Relaxed structures from a DFT study of interstitial H in amorphous In-Ga-Zn oxide (In:Ga:Zn = 10:1:1)

They can include metastable forms and reference structures, such as a clean host or a free molecule. Learned potentials proposed many of the starting structures, and made any amorphous part.

A periodic cell (Ga6HIn60O105Zn6, charge +1), relaxed in HSE06:
178
Lattice="13.2396 0 0 0 13.2396 0 0 0 13.2396" pbc="T T T"
O 9.716 10.321 0.029
Zn 9.069 12.165 0.402
O 0.903 3.368 0.462
In 8.456 3.616 0.483
O 4.965 7.86 0.483
In 6.196 9.717 0.457
O 9.347 1.716 0.597
In 0.83 7.918 0.562
In 2.111 11.393 0.605
O 6.999 11.816 0.637
O 11.44 12.613 0.636
O 8.02 5.833 0.864
O 3.426 2.825 0.956
O 1.668 0.366 1.147
O 5.636 1.029 1.055
In 6.047 6.085 1.079
O 2.512 6.675 1.131
In 11.128 5.586 1.272
In 9.435 8.533 1.332
O 3.907 12.185 1.332
O 6.485 3.751 1.398
O 2.265 9.424 1.466
O 0.248 11.119 1.554
O 11.987 1.754 1.714
In 3.266 4.784 1.719
O 7.492 8.787 1.744
In 13.018 13.161 1.993
In 3.595 1.089 2.071
O 9.651 4.044 2.244
In 7.039 0.004 2.349
In 0.139 3.263 2.346
O 5.1 9.999 2.334
In 3.783 8.153 2.354
O 9.048 12.637 2.411
O 10.619 9.739 2.541
In 9.91 1.865 2.586
O 13.235 7.878 2.553
O 10.233 6.937 2.655
O 4.811 5.886 2.76
O 12.288 4.88 3.022
Ga 6.47 3.066 3.125
Ga 4.342 11.555 3.077
O 7.803 1.792 3.228
O 1.816 4.625 3.186
In 1.021 9.733 3.177
In 8.803 5.55 3.434
Zn 6.577 9.038 3.437
O 4.833 2.361 3.503
In 9.458 11.01 3.606
O 3.297 0.05 3.793
O 0.941 2.021 3.802
In 11.523 8.301 3.78
In 0.889 6.446 3.909
O 5.794 12.498 3.89
O 2.843 10.759 3.972
O 7.647 7.122 4.117
O 2.247 8.081 4.057
O 0.066 12.646 4.082
O 4.948 8.18 4.21
O 7.024 4.398 4.336
H 12.838 11.788 4.26
O 10.831 1.537 4.37
O 7.826 10.089 4.519
O 12.775 10.043 4.593
In 5.704 6.248 4.708
In 4.811 1.018 5.055
In 1.786 3.558 5.06
O 12.321 6.801 5.076
In 12.761 1.36 5.246
In 11.673 4.807 5.235
O 10.445 11.772 5.235
In 2.076 12.342 5.232
O 9.626 4.811 5.251
In 3.488 9.236 5.395
O 10.344 8.763 5.482
In 9.794 0.434 5.747
O 1.5 5.531 5.754
In 8.37 8.135 5.844
O 12.995 3.377 5.854
O 7.851 13.105 5.977
In 8.047 3.655 6.077
O 4.468 5.16 6.055
In 7 11.284 6.058
O 3.142 2.49 6.162
O 5.147 10.345 6.29
In 11.453 10.362 6.326
O 6.184 2.25 6.415
O 3.767 13.139 6.434
O 6.499 7.191 6.492
O 0.92 0.292 6.577
O 2.427 10.727 6.661
O 11.566 0.64 6.94
Zn 11.557 7.46 6.859
O 9.103 2.098 6.956
In 2.936 6.211 6.989
O 3.699 8.056 7.135
O 7.696 9.667 7.23
In 4.712 3.476 7.251
O 11.563 5.528 7.488
O 12.63 9.044 7.473
O 9.559 7.446 7.64
In 5.664 8.782 7.683
In 7.331 0.897 7.771
In 2.516 1.074 7.807
In 4.192 11.589 7.781
O 7.833 4.704 7.903
Zn 1.227 9.893 7.875
Zn 6.499 6.083 8.06
O 6.306 12.283 8.101
Ga 12.894 13.167 8.098
O 10.521 10.713 8.347
In 9.674 5.538 8.549
In 10.594 1.946 8.552
In 13.115 4.753 8.581
O 1.864 5.563 8.745
O 0.135 11.419 8.702
O 3.545 2.598 8.825
O 12.61 2.799 8.791
In 8.977 9.151 8.797
O 5.08 4.903 8.866
O 6.959 7.824 9.08
O 8.921 0.545 9.225
O 4.889 10.123 9.249
O 3.583 12.998 9.18
O 0.978 0.68 9.255
O 6.512 1.998 9.396
O 2.103 9.197 9.442
In 12.092 9.69 9.514
O 11.662 0.375 9.555
O 9.877 3.618 9.567
O 12.899 7.799 10.005
In 6.379 11.358 10.049
In 10.177 12.167 10.015
In 3.137 4.225 10.142
In 4.606 1.217 10.241
In 6.524 3.924 10.203
In 1.651 7.359 10.243
O 8.343 10.759 10.192
Ga 13.176 1.911 10.371
O 10.315 8.813 10.433
O 12.512 5.092 10.603
O 10.064 6.06 10.559
In 0.658 12.209 10.668
In 6.186 7.532 10.925
In 7.987 1.106 11.049
O 1.477 3.018 10.986
Ga 10.853 4.221 11.04
O 4.217 7.616 10.957
In 3.432 9.722 10.983
O 11.987 11.202 11.076
O 6.234 13.152 11.118
O 4.72 3.246 11.164
O 7.043 5.652 11.155
O 11.744 2.605 11.52
O 2.312 5.675 11.451
In 11.636 7.335 11.559
Zn 9.009 9.606 11.665
O 2.134 11.263 11.786
O 0.245 0.658 11.856
O 9.511 13.13 11.857
O 7.337 2.841 12.004
O 5.175 10.61 11.998
O 3.781 0.857 12.161
In 0.573 4.638 12.163
In 8.728 6.332 12.167
O 2.169 8.224 12.159
O 7.582 8.354 12.173
Ga 3.512 6.871 12.639
In 1.9 1.717 12.741
O 10.114 4.557 12.751
O 12.561 8.883 12.792
In 11.171 1.159 12.86
In 5.223 12.642 12.935
In 5.26 2.862 13.137
O 4.5 5.236 13.189
O 12.779 6.131 13.224
O 10.267 7.284 13.169
In 11.825 10.698 13.225

A periodic cell (Ga6HIn60O105Zn6, charge +1), relaxed in r2SCAN:
178
Lattice="13.2396 0 0 0 13.2396 0 0 0 13.2396" pbc="T T T"
O 9.698 10.337 0.002
In 11.822 10.661 0.086
O 5.009 7.783 0.343
In 6.292 9.634 0.383
Zn 9.146 12.206 0.431
In 8.517 3.587 0.49
O 9.429 1.697 0.569
O 1.122 3.517 0.586
In 0.857 7.917 0.554
In 2.108 11.39 0.604
O 7.049 11.744 0.671
O 11.446 12.597 0.722
O 8.056 5.82 0.92
O 5.779 0.996 1.012
O 3.51 2.709 0.976
In 6.044 6.013 1.045
O 2.521 6.654 1.089
O 1.706 0.309 1.201
In 11.146 5.6 1.28
In 9.467 8.562 1.312
O 3.951 12.136 1.313
O 6.532 3.74 1.397
O 2.297 9.41 1.481
In 3.16 4.699 1.647
O 0.254 11.074 1.579
O 12.071 1.763 1.73
O 7.509 8.664 1.73
In 3.832 0.966 2.075
In 13.039 13.105 2.141
O 5.138 9.83 2.224
O 9.707 4.027 2.258
In 3.793 8.041 2.334
In 0.143 3.311 2.38
O 10.738 9.797 2.427
O 9.138 12.68 2.436
In 7.097 13.172 2.41
O 13.23 7.858 2.535
In 9.958 1.791 2.577
O 10.228 6.956 2.646
O 4.759 5.919 2.719
Ga 4.435 11.332 2.943
Ga 6.519 3.041 3.12
O 12.297 4.923 3.083
In 1.002 9.753 3.183
O 7.843 1.772 3.252
O 1.844 4.71 3.267
In 8.762 5.563 3.354
Zn 6.652 8.982 3.447
O 4.864 2.391 3.481
In 9.534 10.958 3.634
O 5.429 12.732 3.658
H 2.07 1.24 3.841
In 11.504 8.304 3.773
O 2.86 0.569 3.897
O 0.985 2.169 3.888
O 2.902 10.879 3.917
In 0.844 6.494 3.956
O 7.625 7.155 4.098
O 2.259 8.11 4.056
O 4.974 8.193 4.228
O 7.594 10.504 4.206
O 0.108 12.787 4.176
O 7.01 4.422 4.308
O 10.841 1.703 4.422
In 5.661 6.228 4.688
O 12.819 9.806 4.678
In 4.678 1.175 5.116
O 12.217 6.808 5.127
In 1.785 3.688 5.165
In 11.613 4.77 5.248
O 10.102 9.044 5.206
In 1.935 12.32 5.222
In 12.777 1.33 5.277
O 9.552 4.954 5.29
O 10.432 11.838 5.261
In 3.503 9.27 5.367
In 9.781 0.497 5.72
O 12.987 3.39 5.948
O 1.397 5.64 5.872
In 8.463 7.913 5.877
O 7.798 13.187 5.894
O 4.374 5.147 6.012
In 8.017 3.698 6.085
In 7.087 11.287 6.074
O 3.141 2.522 6.206
O 5.19 10.352 6.248
In 11.468 10.368 6.264
O 6.17 2.322 6.426
O 3.725 13.111 6.378
O 6.53 7.081 6.504
O 2.408 10.713 6.616
O 0.916 0.322 6.692
O 11.54 0.648 6.994
O 9.097 2.149 6.961
In 2.941 6.27 7.032
Zn 11.767 7.379 6.983
O 3.745 8.097 7.13
O 7.759 9.581 7.101
In 4.703 3.529 7.308
O 11.588 5.467 7.513
O 12.635 9.04 7.466
O 9.707 7.445 7.583
In 5.72 8.768 7.63
In 7.345 0.913 7.748
In 4.223 11.577 7.725
In 2.533 1.051 7.856
Zn 1.224 9.898 7.853
O 7.835 4.693 7.993
Zn 6.509 6.092 8.136
O 6.368 12.25 8.058
Ga 12.907 13.177 8.15
O 10.545 10.714 8.319
In 13.189 4.68 8.533
In 10.621 1.928 8.553
In 9.711 5.514 8.557
O 0.142 11.408 8.716
O 12.671 2.743 8.832
O 1.915 5.537 8.772
In 9.018 9.157 8.75
O 3.548 2.595 8.864
O 5.089 4.937 8.899
O 7.036 7.843 9.078
O 8.958 0.525 9.195
O 4.912 10.095 9.2
O 3.666 12.974 9.161
O 1.03 0.635 9.361
O 6.548 1.995 9.382
O 2.092 9.2 9.413
In 12.121 9.699 9.519
O 11.705 0.385 9.633
O 9.896 3.574 9.614
O 12.909 7.778 9.95
In 6.394 11.34 10.028
In 10.207 12.149 10.018
O 8.371 10.749 10.146
In 6.613 3.928 10.187
In 3.179 4.224 10.204
In 1.668 7.343 10.231
In 4.652 1.207 10.254
Ga 13.235 1.892 10.431
O 10.336 8.795 10.406
O 12.543 5.105 10.564
O 10.066 6.051 10.554
In 0.646 12.188 10.724
O 4.195 7.552 10.846
In 6.177 7.562 10.922
In 3.448 9.711 10.946
In 8.06 1.107 11.043
Ga 10.894 4.226 11.05
O 1.537 2.975 11.068
O 4.791 3.228 11.149
O 11.986 11.186 11.119
O 6.303 13.142 11.102
O 7.018 5.666 11.217
O 2.298 5.662 11.48
In 11.665 7.317 11.534
O 11.885 2.696 11.625
Zn 9.052 9.619 11.626
O 2.175 11.258 11.782
O 5.234 10.575 11.942
O 9.576 13.123 11.861
O 0.236 0.653 11.958
O 7.402 2.852 11.99
O 2.207 8.236 12.139
O 7.609 8.383 12.149
O 3.837 0.806 12.174
In 0.549 4.585 12.169
In 8.736 6.332 12.187
Ga 3.526 6.837 12.597
O 10.137 4.577 12.749
In 1.965 1.693 12.841
O 12.597 8.879 12.755
In 11.302 1.126 12.872
In 5.311 12.594 12.916
In 5.319 2.844 13.123
O 4.476 5.143 13.175
O 12.785 6.114 13.218
O 10.292 7.296 13.151

A periodic cell (Ga6HIn60O105Zn6, charge +1), relaxed in r2SCAN:
178
Lattice="13.2396 0 0 0 13.2396 0 0 0 13.2396" pbc="T T T"
O 9.564 10.282 0.072
In 11.692 10.565 0.308
O 4.903 7.89 0.401
In 6.175 9.711 0.43
Zn 8.957 12.151 0.351
O 0.921 3.375 0.494
In 8.469 3.657 0.52
In 0.839 7.931 0.524
O 9.285 1.728 0.639
In 2.076 11.404 0.624
O 6.949 11.749 0.657
O 11.413 12.591 0.678
O 5.871 1.073 0.806
O 8.066 5.824 0.807
O 3.443 2.759 0.945
O 1.554 0.338 1.15
In 6.116 6.24 1.113
O 2.517 6.65 1.075
In 11.145 5.612 1.264
In 9.303 8.45 1.337
O 3.867 12.248 1.342
O 2.247 9.41 1.446
O 6.52 3.817 1.505
O 0.205 11.067 1.603
In 3.293 4.787 1.684
O 7.302 8.461 1.679
O 11.957 1.764 1.77
In 12.939 13.106 2.1
In 7.01 0.05 2.281
O 9.67 4.032 2.288
In 3.755 8.138 2.343
O 5.087 10.003 2.314
In 3.053 1.317 2.412
In 0.121 3.273 2.372
O 10.668 9.725 2.39
O 9.043 12.684 2.355
O 13.208 7.854 2.504
In 9.87 1.837 2.64
O 4.807 5.954 2.741
O 10.191 6.934 2.659
O 12.299 4.913 3.026
Ga 4.327 11.579 3.046
Ga 6.431 3.066 3.182
O 1.854 4.723 3.175
In 0.992 9.729 3.181
O 7.753 1.774 3.325
Zn 6.541 9.007 3.396
O 4.788 2.336 3.539
In 8.804 5.505 3.482
In 9.54 11.039 3.503
O 1.376 2.083 3.559
In 11.506 8.27 3.757
In 0.844 6.455 3.909
O 2.828 10.716 3.934
O 5.876 12.428 3.913
O 3.386 13.185 3.862
O 2.244 8.043 4.044
O 7.642 7.101 4.1
O 0.164 12.793 4.096
O 4.953 8.193 4.222
O 7.879 10.053 4.323
O 10.809 1.536 4.423
O 6.994 4.397 4.391
O 12.785 9.822 4.632
In 5.684 6.246 4.714
In 1.889 3.613 5
In 4.928 0.929 5.066
O 12.272 6.769 5.093
In 12.771 1.191 5.238
O 10.412 11.768 5.196
In 1.986 12.28 5.188
In 11.691 4.749 5.265
O 9.629 4.789 5.309
O 10.327 8.802 5.434
In 3.466 9.227 5.38
O 13.058 3.229 5.561
In 9.776 0.405 5.794
O 1.402 5.512 5.814
In 8.398 8.104 5.81
In 6.978 11.255 5.787
O 4.386 5.131 5.987
O 7.813 13.071 6.032
In 8.033 3.627 6.109
O 3.15 2.508 6.159
O 5.154 10.36 6.236
In 11.508 10.388 6.254
O 6.201 2.239 6.42
O 6.525 7.147 6.498
O 3.795 13.154 6.477
O 0.902 0.188 6.625
O 2.417 10.709 6.653
Zn 11.593 7.475 6.863
O 11.561 0.561 7.002
O 9.095 2.072 6.989
In 2.904 6.223 6.982
O 3.744 8.04 7.107
O 7.721 9.708 7.113
In 4.728 3.488 7.236
O 11.589 5.483 7.47
O 12.648 9.092 7.492
O 9.615 7.441 7.609
In 5.714 8.797 7.631
In 2.499 1.129 7.684
In 7.301 0.868 7.811
In 4.189 11.555 7.763
Zn 1.24 9.898 7.906
O 7.816 4.682 7.951
Zn 6.518 6.098 8.104
O 6.168 12.377 8.247
Ga 12.893 13.095 8.208
O 10.579 10.777 8.328
In 9.685 5.521 8.542
In 10.584 1.934 8.571
In 13.131 4.765 8.63
In 9.02 9.19 8.723
O 3.603 2.529 8.821
O 12.552 2.825 8.819
O 1.888 5.535 8.765
O 5.061 4.906 8.859
O 7.044 7.872 9.044
O 0.298 11.449 8.952
O 1.001 0.846 9.143
O 4.908 10.07 9.213
O 3.419 12.872 9.241
O 8.886 0.574 9.264
O 6.514 2.012 9.418
O 2.18 9.131 9.38
O 11.658 0.377 9.628
O 9.855 3.601 9.621
In 12.165 9.778 9.555
O 12.921 7.819 9.969
In 10.058 12.188 9.984
In 6.352 11.342 10.101
In 4.626 1.177 10.211
In 6.525 3.94 10.203
In 3.15 4.167 10.153
In 1.672 7.316 10.209
O 8.34 10.754 10.158
Ga 13.137 1.856 10.385
O 10.356 8.848 10.394
O 10.101 6.069 10.539
In 1.713 12.571 10.504
O 12.515 5.103 10.633
O 4.237 7.53 10.891
In 6.214 7.592 10.884
O 1.453 3.019 10.984
In 3.485 9.615 10.969
In 7.938 1.159 11.113
Ga 10.878 4.192 11.062
O 7.063 5.702 11.072
O 4.711 3.156 11.211
O 11.665 11.219 11.203
H 12.267 11.985 11.209
O 6.192 13.177 11.154
O 2.356 5.628 11.469
In 11.656 7.351 11.532
O 11.776 2.562 11.588
Zn 9.048 9.598 11.626
O 0.404 0.528 11.722
O 2.236 11.104 11.829
O 3.486 0.566 11.918
O 5.223 10.589 11.934
O 9.441 13.145 11.895
O 7.374 2.96 12.004
In 8.751 6.33 12.117
O 2.182 8.176 12.115
In 0.594 4.64 12.184
O 7.609 8.368 12.163
Ga 3.534 6.828 12.608
O 12.581 8.944 12.728
In 1.885 1.718 12.76
O 10.169 4.556 12.768
In 11.091 1.148 12.93
In 5.133 12.667 12.949
In 5.338 2.955 13.207
O 4.603 5.217 13.21
O 12.796 6.159 13.209
O 10.281 7.309 13.157

A periodic cell (Ga6HIn60O105Zn6, charge +1), relaxed in HSE06:
178
Lattice="13.2396 0 0 0 13.2396 0 0 0 13.2396" pbc="T T T"
O 9.586 10.275 0.062
In 11.697 10.589 0.305
Zn 8.919 12.12 0.33
O 4.903 7.899 0.447
In 6.15 9.715 0.449
O 0.893 3.341 0.459
In 8.448 3.659 0.516
In 0.841 7.931 0.535
In 2.069 11.393 0.603
O 6.925 11.741 0.643
O 11.464 12.61 0.649
O 9.28 1.744 0.672
O 8.023 5.803 0.739
O 5.839 1.056 0.828
O 3.44 2.803 0.988
In 6.107 6.243 1.119
O 2.527 6.664 1.088
O 1.585 0.353 1.153
In 11.137 5.607 1.249
In 9.312 8.45 1.322
O 3.863 12.18 1.306
O 6.509 3.793 1.511
O 2.232 9.415 1.452
O 0.217 11.087 1.6
In 3.316 4.82 1.716
O 7.324 8.49 1.674
O 11.951 1.768 1.789
In 12.965 13.13 2.083
In 7.017 0.052 2.265
In 0.124 3.281 2.342
O 9.623 4.044 2.286
O 5.09 9.999 2.334
O 9.02 12.638 2.324
In 3.048 1.361 2.438
In 3.751 8.169 2.35
O 10.643 9.714 2.403
O 13.222 7.86 2.515
O 10.186 6.925 2.644
In 9.869 1.887 2.658
O 4.839 5.941 2.76
O 12.266 4.883 2.983
Ga 4.319 11.585 3.026
Ga 6.443 3.065 3.198
O 1.842 4.756 3.17
In 0.986 9.746 3.181
O 7.754 1.761 3.319
Zn 6.551 9.002 3.4
O 1.385 2.128 3.537
In 8.821 5.506 3.511
In 9.525 11.037 3.495
O 4.808 2.331 3.582
In 11.504 8.26 3.741
O 3.399 13.194 3.84
In 0.876 6.491 3.918
O 2.823 10.735 3.94
O 5.879 12.434 3.882
O 2.251 8.082 4.043
O 7.658 7.086 4.129
O 0.187 12.833 4.077
O 4.952 8.188 4.221
O 7.885 10.051 4.337
O 10.783 1.472 4.419
O 7.016 4.386 4.411
O 12.759 9.826 4.607
In 5.696 6.253 4.731
In 4.993 0.881 5.042
In 1.849 3.633 4.991
O 12.288 6.759 5.064
In 12.746 1.183 5.239
In 11.707 4.759 5.236
O 10.365 11.73 5.215
In 2.002 12.311 5.18
O 9.661 4.748 5.29
O 10.34 8.742 5.448
In 3.481 9.251 5.376
O 13.032 3.223 5.521
In 9.764 0.377 5.811
O 1.424 5.538 5.795
In 8.399 8.088 5.839
In 7.013 11.229 5.812
O 4.418 5.155 6.023
In 8.057 3.621 6.118
O 7.798 13.058 6.054
O 3.064 2.597 6.229
O 5.17 10.378 6.244
In 11.49 10.356 6.237
O 6.193 2.23 6.438
O 6.519 7.166 6.508
O 3.806 13.204 6.467
O 0.905 0.197 6.61
O 2.437 10.739 6.652
Zn 11.594 7.468 6.849
O 11.559 0.551 6.99
O 9.093 2.052 6.995
In 2.911 6.22 6.985
O 3.733 8.045 7.082
O 7.729 9.696 7.122
In 4.718 3.482 7.23
O 11.61 5.494 7.473
O 12.65 9.104 7.485
O 9.606 7.441 7.634
In 5.692 8.802 7.633
In 2.49 1.153 7.68
In 7.292 0.876 7.825
In 4.203 11.594 7.75
O 7.872 4.716 7.899
Zn 1.264 9.909 7.912
Zn 6.542 6.088 8.107
Ga 12.89 13.1 8.197
O 10.566 10.767 8.326
O 6.162 12.396 8.272
In 10.584 1.928 8.579
In 13.124 4.753 8.646
In 9.711 5.525 8.557
In 9.015 9.191 8.729
O 3.62 2.518 8.839
O 12.554 2.816 8.817
O 1.875 5.536 8.756
O 5.079 4.878 8.859
O 0.295 11.448 8.947
O 7.008 7.893 9.04
O 0.994 0.846 9.12
O 4.894 10.097 9.196
O 3.406 12.883 9.238
O 8.878 0.577 9.272
O 6.513 2.009 9.447
O 2.191 9.103 9.384
In 12.141 9.774 9.53
O 11.644 0.359 9.604
O 9.896 3.611 9.607
O 12.919 7.844 10.007
In 10.043 12.19 9.982
In 3.137 4.151 10.15
In 6.343 11.335 10.104
In 4.617 1.172 10.221
In 6.472 3.924 10.249
In 1.656 7.316 10.225
O 8.329 10.755 10.158
Ga 13.146 1.854 10.386
O 10.35 8.845 10.387
In 1.692 12.544 10.46
O 12.538 5.07 10.643
O 10.137 6.062 10.552
O 4.264 7.553 10.94
In 6.232 7.572 10.879
O 1.456 3.018 10.984
O 7.113 5.697 10.98
In 3.492 9.61 10.963
In 7.911 1.146 11.105
Ga 10.897 4.178 11.072
O 4.692 3.163 11.241
O 11.652 11.213 11.176
H 12.247 11.979 11.173
O 6.179 13.162 11.155
O 2.366 5.632 11.451
O 11.755 2.515 11.579
In 11.653 7.375 11.555
Zn 9.039 9.588 11.622
O 0.449 0.513 11.686
O 2.263 11.119 11.809
O 3.526 0.605 11.949
O 5.232 10.565 11.929
O 9.414 13.151 11.899
O 7.359 2.935 12.019
In 8.758 6.317 12.094
O 2.176 8.168 12.121
O 7.629 8.327 12.148
In 0.621 4.652 12.189
Ga 3.537 6.839 12.624
In 1.887 1.702 12.75
O 10.172 4.535 12.774
O 12.568 8.946 12.775
In 5.125 12.662 12.948
In 11.046 1.157 12.952
In 5.317 2.931 13.235
O 4.6 5.241 13.222
O 12.8 6.16 13.203
O 10.273 7.289 13.159

A periodic cell (Ga6HIn60O105Zn6, charge +1), relaxed in r2SCAN:
178
Lattice="13.2396 0 0 0 13.2396 0 0 0 13.2396" pbc="T T T"
O 9.727 10.329 0.023
In 11.846 10.682 0.027
O 5.017 7.781 0.345
In 6.298 9.641 0.377
Zn 9.137 12.194 0.421
In 8.498 3.575 0.479
O 9.405 1.675 0.579
O 1.097 3.497 0.558
In 0.847 7.913 0.551
In 2.109 11.392 0.601
O 7.043 11.768 0.641
O 11.423 12.592 0.72
O 3.493 2.723 0.949
O 8.047 5.833 0.94
O 5.74 1.005 0.985
In 6.034 5.994 1.04
O 2.518 6.656 1.087
O 1.696 0.315 1.183
In 11.146 5.581 1.282
In 9.503 8.547 1.324
O 3.951 12.142 1.324
O 6.516 3.736 1.381
O 2.301 9.415 1.475
In 3.157 4.703 1.639
O 0.248 11.074 1.558
O 12.061 1.756 1.719
O 7.559 8.768 1.741
In 3.783 0.979 2.038
In 13.026 13.098 2.13
O 9.688 4.021 2.245
O 5.154 9.834 2.228
In 3.79 8.041 2.327
In 0.152 3.293 2.366
O 9.082 12.649 2.44
In 7.069 13.229 2.352
O -0.001 7.853 2.532
O 10.71 9.77 2.514
In 9.958 1.829 2.576
O 4.752 5.903 2.715
O 10.242 6.942 2.659
Ga 4.439 11.332 2.949
Ga 6.502 3.051 3.11
O 12.283 4.886 3.059
O 7.836 1.788 3.229
O 1.835 4.689 3.248
In 1.006 9.75 3.173
In 8.767 5.559 3.365
Zn 6.634 8.939 3.426
O 4.864 2.348 3.457
In 9.484 10.973 3.615
O 5.509 12.656 3.698
H 2.085 1.205 3.831
In 11.531 8.282 3.796
O 2.875 0.528 3.878
O 1.004 2.137 3.863
O 2.91 10.865 3.916
In 0.867 6.481 3.953
O 2.262 8.102 4.046
O 7.619 7.136 4.095
O 4.958 8.178 4.214
O 0.101 12.767 4.161
O 6.994 4.413 4.306
O 10.836 1.634 4.405
O 7.762 10.153 4.463
In 5.665 6.223 4.688
O 12.851 9.812 4.686
In 4.695 1.133 5.098
In 1.79 3.658 5.148
O 12.271 6.765 5.104
In 11.622 4.758 5.243
In 1.927 12.295 5.216
In 12.777 1.313 5.256
O 9.562 4.875 5.258
O 10.376 11.765 5.284
O 10.297 8.823 5.441
In 3.498 9.252 5.37
In 9.777 0.454 5.718
In 8.39 8.07 5.845
O 12.989 3.362 5.913
O 1.43 5.602 5.858
O 7.786 13.154 5.874
O 4.397 5.139 6.016
In 8.014 3.672 6.069
In 7.066 11.271 6.115
O 3.159 2.501 6.181
O 5.175 10.335 6.261
In 11.518 10.381 6.286
O 6.17 2.294 6.405
O 3.717 13.092 6.366
O 6.505 7.129 6.493
O 2.397 10.696 6.614
O 0.912 0.312 6.671
O 9.089 2.116 6.945
Zn 11.576 7.439 6.874
O 11.535 0.623 6.975
In 2.949 6.243 7.037
O 3.712 8.089 7.144
O 7.716 9.617 7.224
In 4.714 3.51 7.296
O 11.541 5.482 7.483
O 12.63 9.014 7.479
O 9.587 7.413 7.621
In 7.337 0.903 7.736
In 5.683 8.759 7.675
In 4.194 11.568 7.729
In 2.524 1.052 7.83
Zn 1.211 9.863 7.838
O 7.797 4.658 7.98
Zn 6.506 6.092 8.1
O 6.341 12.259 8.062
Ga 12.9 13.169 8.133
O 10.546 10.702 8.345
In 10.609 1.927 8.536
In 13.142 4.728 8.53
In 9.673 5.501 8.551
O 0.144 11.408 8.697
O 3.539 2.591 8.844
O 12.639 2.774 8.815
O 1.891 5.54 8.772
In 9.017 9.125 8.794
O 5.073 4.937 8.883
O 6.988 7.804 9.103
O 8.945 0.51 9.184
O 4.889 10.106 9.216
O 3.632 12.973 9.154
O 1.012 0.653 9.332
O 6.534 1.991 9.365
O 2.075 9.214 9.424
In 12.128 9.681 9.521
O 11.695 0.392 9.614
O 9.859 3.561 9.607
O 12.912 7.767 9.969
In 6.398 11.331 10.022
In 10.205 12.143 10.006
In 4.638 1.203 10.235
In 6.603 3.928 10.165
In 3.16 4.223 10.181
In 1.671 7.346 10.226
O 8.368 10.741 10.178
Ga 13.204 1.896 10.404
O 10.344 8.791 10.44
O 12.507 5.106 10.568
O 10.036 6.039 10.555
In 0.669 12.196 10.693
O 4.179 7.551 10.847
In 8.048 1.098 11.027
O 1.512 2.979 11.04
Ga 10.862 4.215 11.041
In 6.161 7.528 10.952
In 3.441 9.712 10.952
O 4.775 3.226 11.126
O 12.009 11.194 11.102
O 6.286 13.139 11.085
O 6.996 5.635 11.259
O 2.289 5.659 11.474
In 11.657 7.296 11.535
O 11.853 2.682 11.605
Zn 9.05 9.614 11.655
O 2.179 11.267 11.78
O 9.572 13.118 11.849
O 0.224 0.649 11.933
O 5.226 10.572 11.948
O 7.386 2.837 11.98
O 2.199 8.239 12.144
O 3.814 0.802 12.155
In 0.537 4.586 12.154
In 8.725 6.324 12.199
O 7.604 8.372 12.158
Ga 3.514 6.836 12.593
O 10.12 4.56 12.749
In 1.941 1.694 12.807
O 12.579 8.868 12.761
In 11.282 1.121 12.864
In 5.287 12.592 12.894
In 5.301 2.854 13.098
O 4.465 5.144 13.161
O 12.784 6.106 13.219
O 10.293 7.271 13.159
